Relaxed structures: P63/mmc Co(0001) on Pm-3m Sc3InN(111)

7 cells of Co(0001) on 1 of Sc3InN(111), with [41-50] along [10-1]; the film is strained by −3.5% and −3.5% in the plane and +3.8% along its normal. The learned potential PET-MAD placed the film on the substrate, for up to three pairs of terminations. DFT then relaxed up to 6 Å on each side of the interface, with the rest of the substrate held and the rest of the film rigid, and the same atoms of each slab alone.

The interface (42 Co, 5 In, 5 N and 15 Sc atoms), relaxed in r2SCAN+rVV10:
67
Lattice="6.2975 0 0 -3.1488 5.4538 0 0 0 38.4" pbc="T T F"
N 3.146 5.452 7.339
Sc 1.546 0.886 8.133
Sc 4.755 0.889 8.143
Sc 3.148 3.667 8.134
In 0.001 3.631 8.346
N 3.148 1.811 9.543
Sc 1.576 2.724 10.779
Sc 4.722 2.726 10.778
Sc 0.001 5.453 10.78
In -3.148 5.452 10.866
N 0 3.633 12.107
Sc 0 1.818 13.374
In 3.149 1.818 13.374
Sc -1.574 4.545 13.374
Sc 1.574 4.545 13.374
N 6.296 0.001 14.645
Sc 1.582 0.902 15.916
Sc 4.722 0.923 15.914
In -0.001 3.638 15.939
Sc 3.134 3.632 15.916
N 3.147 1.819 17.195
In 6.293 0.004 18.327
Sc 3.187 0.017 18.512
Sc 1.564 2.687 18.514
Sc 4.687 2.757 18.51
Co -0.461 1.343 20.656
Co -0.018 3.657 20.704
Co 2.206 4.433 20.66
Co -1.798 5.201 20.659
Co 3.617 0.59 20.877
Co 1.798 2.047 20.887
Co 3.971 2.894 20.875
Co 4.943 0.274 22.784
Co 0.86 1.055 22.787
Co -0.904 2.607 22.752
Co 1.331 3.425 22.759
Co 3.578 4.2 22.782
Co -0.492 4.953 22.753
Co 3.129 1.844 22.884
Co -0.022 3.662 24.846
Co 3.581 0.535 24.87
Co -0.476 1.327 24.869
Co 1.767 2.105 24.871
Co 4.033 2.892 24.871
Co 2.228 4.437 24.869
Co -1.817 5.222 24.867
Co 4.927 0.287 26.886
Co 0.879 1.066 26.886
Co 3.128 1.845 26.886
Co -0.921 2.624 26.886
Co 1.329 3.404 26.886
Co 3.578 4.183 26.886
Co -0.471 4.962 26.886
Co 3.578 0.547 28.964
Co -0.471 1.326 28.964
Co 1.778 2.105 28.964
Co 4.027 2.884 28.964
Co -0.021 3.663 28.964
Co 2.228 4.442 28.964
Co -1.82 5.221 28.964
Co 4.927 0.287 31.042
Co 0.879 1.066 31.042
Co 3.128 1.845 31.042
Co -0.921 2.624 31.042
Co 1.329 3.404 31.042
Co 3.578 4.183 31.042
Co -0.471 4.962 31.042

The slab of Pm-3m Sc3InN(111) alone (5 In, 5 N and 15 Sc atoms), relaxed in r2SCAN+rVV10:
25
Lattice="6.2975 0 0 -3.1488 5.4538 0 0 0 25.6" pbc="T T F"
N 3.146 5.452 7.186
Sc 1.546 0.886 7.98
Sc 4.755 0.889 7.99
Sc 3.148 3.667 7.981
In 0.001 3.631 8.193
N 3.148 1.811 9.39
Sc 1.576 2.724 10.626
Sc 4.722 2.726 10.625
Sc 0.001 5.453 10.627
In -3.148 5.452 10.713
N 0 3.633 11.954
Sc 0 1.818 13.221
In 3.149 1.818 13.221
Sc -1.574 4.545 13.221
Sc 1.574 4.545 13.221
N 0 0 14.512
Sc 1.577 0.911 15.792
Sc 4.719 0.911 15.794
In 0 3.636 15.843
Sc 3.148 3.631 15.792
N 3.149 1.818 17.047
In 6.297 0 18.375
Sc 3.147 0.06 18.406
Sc 1.625 2.697 18.401
Sc 4.67 2.697 18.406

The strained slab of P63/mmc Co(0001) alone (42 Co atoms), relaxed in r2SCAN+rVV10:
42
Lattice="6.2975 0 0 -3.1488 5.4538 0 0 0 24" pbc="T T F"
Co 3.58 0.551 6.947
Co -0.468 1.331 6.947
Co 1.781 2.11 6.947
Co 4.03 2.889 6.947
Co -0.019 3.668 6.947
Co 2.23 4.447 6.947
Co -1.818 5.226 6.947
Co 4.928 0.286 8.924
Co 0.879 1.066 8.924
Co 3.128 1.845 8.924
Co -0.92 2.624 8.924
Co 1.329 3.403 8.924
Co 3.578 4.182 8.924
Co -0.47 4.961 8.924
Co 3.578 0.549 11.02
Co -0.47 1.328 11.02
Co 1.779 2.107 11.02
Co 4.028 2.886 11.02
Co -0.021 3.666 11.02
Co 2.228 4.445 11.02
Co -1.82 5.224 11.02
Co 4.925 0.286 13.039
Co 0.876 1.065 13.039
Co 3.125 1.844 13.039
Co -0.923 2.623 13.039
Co 1.326 3.402 13.039
Co 3.575 4.181 13.039
Co -0.473 4.96 13.039
Co 3.575 0.545 15.117
Co -0.473 1.325 15.117
Co 1.776 2.104 15.117
Co 4.025 2.883 15.117
Co -0.024 3.662 15.117
Co 2.225 4.441 15.117
Co -1.823 5.22 15.117
Co 4.925 0.286 17.195
Co 0.876 1.065 17.195
Co 3.125 1.844 17.195
Co -0.923 2.623 17.195
Co 1.326 3.402 17.195
Co 3.575 4.181 17.195
Co -0.473 4.96 17.195

The interface (42 Co, 5 In, 5 N and 15 Sc atoms), relaxed in r2SCAN+rVV10:
67
Lattice="6.2975 0 0 -3.1488 5.4538 0 0 0 38.4" pbc="T T F"
In 3.156 1.816 7.693
Sc 0 1.76 7.779
Sc -1.615 4.571 7.78
Sc 1.625 4.57 7.772
N 3.147 5.448 9.043
Sc 1.571 0.909 10.322
Sc 4.723 0.906 10.323
In 0.002 3.634 10.292
Sc 3.15 3.634 10.323
N 3.149 1.816 11.597
In 0 0 12.872
Sc 3.149 0 12.872
Sc -1.574 2.727 12.872
Sc 1.574 2.727 12.872
N 0 3.636 14.146
Sc -0.005 1.819 15.429
In 3.149 1.818 15.4
Sc 1.576 4.54 15.429
Sc -1.574 4.55 15.424
N 0 0.001 16.659
In -0.001 3.637 17.908
Sc 1.528 0.912 18.026
Sc 4.745 0.868 18.027
Sc 3.175 3.675 18.028
N 3.147 1.817 19.041
Co 6.295 0.001 20.334
Co 0.395 2.321 20.332
Co -1.342 3.95 20.331
Co 0.938 4.639 20.331
Co 2.28 0.767 20.486
Co 4.488 1.595 20.485
Co 2.667 3.093 20.486
Co 3.607 0.5 22.425
Co -0.446 1.293 22.428
Co 1.773 2.077 22.424
Co 4.055 2.877 22.424
Co -0.004 3.636 22.386
Co 2.247 4.426 22.428
Co -1.813 5.191 22.429
Co 6.294 0.001 24.5
Co 2.244 0.782 24.493
Co 4.494 1.557 24.494
Co 0.443 2.342 24.496
Co 2.698 3.119 24.493
Co -1.349 3.898 24.496
Co 0.896 4.671 24.496
Co 3.596 0.521 26.514
Co -0.453 1.3 26.514
Co 1.796 2.079 26.514
Co 4.046 2.858 26.514
Co -0.003 3.638 26.514
Co 2.246 4.417 26.514
Co -1.802 5.196 26.514
Co 6.295 0.002 28.592
Co 2.246 0.781 28.592
Co 4.495 1.56 28.592
Co 0.447 2.339 28.592
Co 2.696 3.118 28.592
Co -1.352 3.897 28.592
Co 0.897 4.676 28.592
Co 3.596 0.521 30.67
Co -0.453 1.3 30.67
Co 1.796 2.079 30.67
Co 4.046 2.858 30.67
Co -0.003 3.638 30.67
Co 2.246 4.417 30.67
Co -1.802 5.196 30.67

The slab of Pm-3m Sc3InN(111) alone (5 In, 5 N and 15 Sc atoms), relaxed in r2SCAN+rVV10:
25
Lattice="6.2975 0 0 -3.1488 5.4538 0 0 0 25.6" pbc="T T F"
In 3.156 1.816 7.194
Sc 0 1.76 7.28
Sc -1.615 4.571 7.282
Sc 1.625 4.57 7.274
N 3.147 5.448 8.544
Sc 1.571 0.909 9.824
Sc 4.723 0.906 9.825
In 0.002 3.634 9.794
Sc 3.15 3.634 9.824
N 3.149 1.816 11.098
In 0 0 12.373
Sc 3.149 0 12.373
Sc -1.574 2.727 12.373
Sc 1.574 2.727 12.373
N 0.002 3.635 13.65
In 3.149 1.818 14.902
Sc 0 1.818 14.97
Sc -1.573 4.544 14.972
Sc 1.574 4.545 14.97
N 0.001 0 16.221
In 0.002 3.636 17.481
Sc 1.598 0.923 17.602
Sc 4.702 0.922 17.601
Sc 3.149 3.61 17.605
N 3.151 1.818 18.374
